Relaxed crystal structures

SnF2 (P41212), relaxed in rev-vdW-DF2:
{"group": "P4_12_12", "cell": {"a": 5.105, "c": 8.33}, "sites": [["Sn", "4a", -0.0139, -0.0139, 0], ["F", "8b", 0.1374, 0.2549, 0.1724]]}

SnF2 (Cmcm), relaxed in rev-vdW-DF2:
{"group": "Cmcm", "cell": {"a": 4.39, "b": 11.157, "c": 4.477}, "sites": [["Sn", "4c", 0, 0.1353, 0.25], ["F", "4c", 0, 0.6003, 0.25], ["F", "4c", 0, 0.9376, 0.25]]}

Sn3F8 (P21/c), relaxed in rev-vdW-DF2:
{"group": "P2_1/c", "cell": {"a": 5.262, "b": 5.158, "c": 13.911, "beta": 111.96}, "sites": [["Sn", "2a", 0, 0, 0], ["Sn", "4e", 0.7014, 0.5366, 0.1694], ["F", "4e", 0.2796, 0.2026, -0.035], ["F", "4e", 0.2778, 0.9384, 0.1428], ["F", "4e", 0.871, 0.3157, 0.0484], ["F", "4e", 0.1203, 0.4078, 0.2562]]}

Sn2SiF8 (C2), relaxed in rev-vdW-DF2:
{"group": "C2", "cell": {"a": 13.181, "b": 5.055, "c": 5.056, "beta": 111.87}, "sites": [["Si", "2a", 0, 0, 0], ["Sn", "4c", 0.1697, 0.4552, 0.6952], ["F", "4c", 0.13, 0.0146, 0.2546], ["F", "4c", 0.0359, 0.2489, 0.8126], ["F", "4c", 0.0365, 0.772, 0.8106], ["F", "4c", 0.2512, 0.5649, 0.137]]}

Sn2SiF8 (C2), relaxed in r2SCAN+rVV10:
{"group": "C2", "cell": {"a": 13.001, "b": 4.982, "c": 4.949, "beta": 110.84}, "sites": [["Si", "2a", 0, 0, 0], ["Sn", "4c", 0.1702, 0.4611, 0.6902], ["F", "4c", 0.127, 0.0127, 0.2599], ["F", "4c", 0.0396, 0.2496, 0.8163], ["F", "4c", 0.0402, 0.7702, 0.8138], ["F", "4c", 0.2515, 0.5715, 0.1302]]}

ZrSn2F8 (C2), relaxed in rev-vdW-DF2:
{"group": "C2", "cell": {"a": 13.871, "b": 5.451, "c": 5.28, "beta": 111.39}, "sites": [["Zr", "2a", 0, 0, 0], ["Sn", "4c", 0.1723, 0.467, 0.6992], ["F", "4c", 0.1418, 0.0233, 0.2981], ["F", "4c", 0.0482, 0.2761, 0.8071], ["F", "4c", 0.047, 0.7588, 0.7886], ["F", "4c", 0.2495, 0.6225, 0.0971]]}

Ti3Sn4Ge2F24 (C2), relaxed in rev-vdW-DF2:
{"group": "C2", "cell": {"a": 40.272, "b": 5.226, "c": 5.115, "beta": 112.24}, "sites": [["Ti", "2a", 0, 0, 0], ["Ti", "4c", 0.1702, 0.5006, 0.0184], ["Sn", "4c", 0.058, 0.452, 0.6985], ["Sn", "4c", 0.1115, 0.9487, 0.319], ["Ge", "4c", 0.2234, 0.9319, 0.7299], ["F", "4c", 0.0461, 0.0233, 0.2871], ["F", "4c", 0.0147, 0.271, 0.8072], ["F", "4c", 0.0143, 0.7675, 0.7978], ["F", "4c", 0.084, 0.5896, 0.1296], ["F", "4c", 0.0841, 0.0887, 0.8865], ["F", "4c", 0.124, 0.5764, 0.7414], ["F", "4c", 0.1564, 0.7273, 0.2628], ["F", "4c", 0.1544, 0.226, 0.1538], ["F", "4c", 0.2157, 0.4914, 0.2995], ["F", "4c", 0.1874, 0.8194, 0.8873], ["F", "4c", 0.182, 0.3244, 0.7592], ["F", "4c", 0.2496, 0.1084, 0.0904]]}

Ti3Sn4Ge2F24 (P21/c), relaxed in rev-vdW-DF2:
{"group": "P2_1/c", "cell": {"a": 5.146, "b": 5.236, "c": 39.232, "beta": 111.94}, "sites": [["Ti", "2a", 0, 0, 0], ["Ti", "4e", 0.0023, 0.4953, 0.169], ["Sn", "4e", 0.646, 0.5575, 0.0566], ["Sn", "4e", 0.3538, 1.0567, 0.1125], ["Ge", "4e", 0.6141, -0.0884, 0.2233], ["F", "4e", 0.3241, 0.1971, 0.0127], ["F", "4e", -0.0025, 1.0326, 0.0479], ["F", "4e", 0.7761, 0.2978, -0.0158], ["F", "4e", 0.3969, 0.4157, 0.0857], ["F", "4e", 0.5993, -0.0841, 0.0829], ["F", "4e", 0.6834, 0.6987, 0.157], ["F", "4e", 1.0057, 0.5484, 0.1213], ["F", "4e", 0.2324, 0.8021, 0.1868], ["F", "4e", 0.3307, 0.3096, 0.1801], ["F", "4e", 0.588, 0.5867, 0.2496], ["F", "4e", 0.7835, 0.2012, 0.1517], ["F", "4e", -0.0048, 0.9539, 0.2836]]}
